Crystal record: Y2Co2Te (P-6m2)

This crystal was modelled from Y2Cu2Te (P-6m2; itself a constructed crystal) by replacing Cu by Co.

How was it computed?
Our DFT code relaxed the cell in PBEsol, with our DFT code's soft PAW datasets, plane waves to 420 eV, Gaussian smearing of 0.1 eV. That geometry also served for r2SCAN+SOC (VASP). A copy was also relaxed with the hybrid HSE06 (our DFT code).

Computing times, on virtual CPUs of a shared AMD EPYC server
Method | k-points | One run
PBEsol (our DFT code) | 10×10×5 | 50 s on 1 CPU
r2SCAN+SOC (VASP) | 10×10×5 | not given
MN15-L (VASP) | 10×10×5 | not given
r2SCAN (our DFT code) | 10×10×5 | 61 s on 1 CPU
HSE06 (our DFT code) | 8×8×4 | 55 s on 6 CPUs
HSEsol (our DFT code) | 8×8×4 | 71 s on 6 CPUs
One run is the wall time to compute the 5-atom cell from scratch, at fixed geometry with those k-points, plus any analysis of its bands, orbitals and charges, which differs between methods.

HSE06 tends to make a metal's bands too wide and its moments too large, so a GGA is often nearer to measurement. Bulk Y2Co2Te was computed with parallel spins. At its relaxed geometry under PBEsol, the lower of two antiparallel starts ends within 15 meV per magnetic atom, so the true order is left open.

Where are the atoms?
data_Y2Co2Te
_symmetry_space_group_name_H-M 'P-6m2'
_symmetry_Int_Tables_number 187
_cell_length_a 3.914
_cell_length_b 3.914
_cell_length_c 7.931
_cell_angle_alpha 90
_cell_angle_beta 90
_cell_angle_gamma 120
loop_
_atom_site_label
_atom_site_fract_x
_atom_site_fract_y
_atom_site_fract_z
Co1 0 0 0
Co2 0.3333 0.6667 0
Y1 0.6667 0.3333 0.2295
Te1 0 0 0.5

What does the calculation predict?
Formation energy (eV/atom): PBEsol gives −0.694
Spin moment per atom (μB): PBEsol gives 0.12, HSE06 gives 0.44, r2SCAN+SOC gives 0.47
Volume per atom (Å³): PBEsol gives 21.04
Bulk modulus (GPa): PBEsol gives 95

It has no band gap in PBEsol, and the states at the Fermi level are mainly Co d and Y d. It has none in HSE06 or HSEsol either.

What is known of its stability?
At 0 K, PBEsol finds no imaginary vibration at the zone centre, though HSE06 finds it unstable, with imaginary vibration at the zone centre (down to 290i cm⁻¹).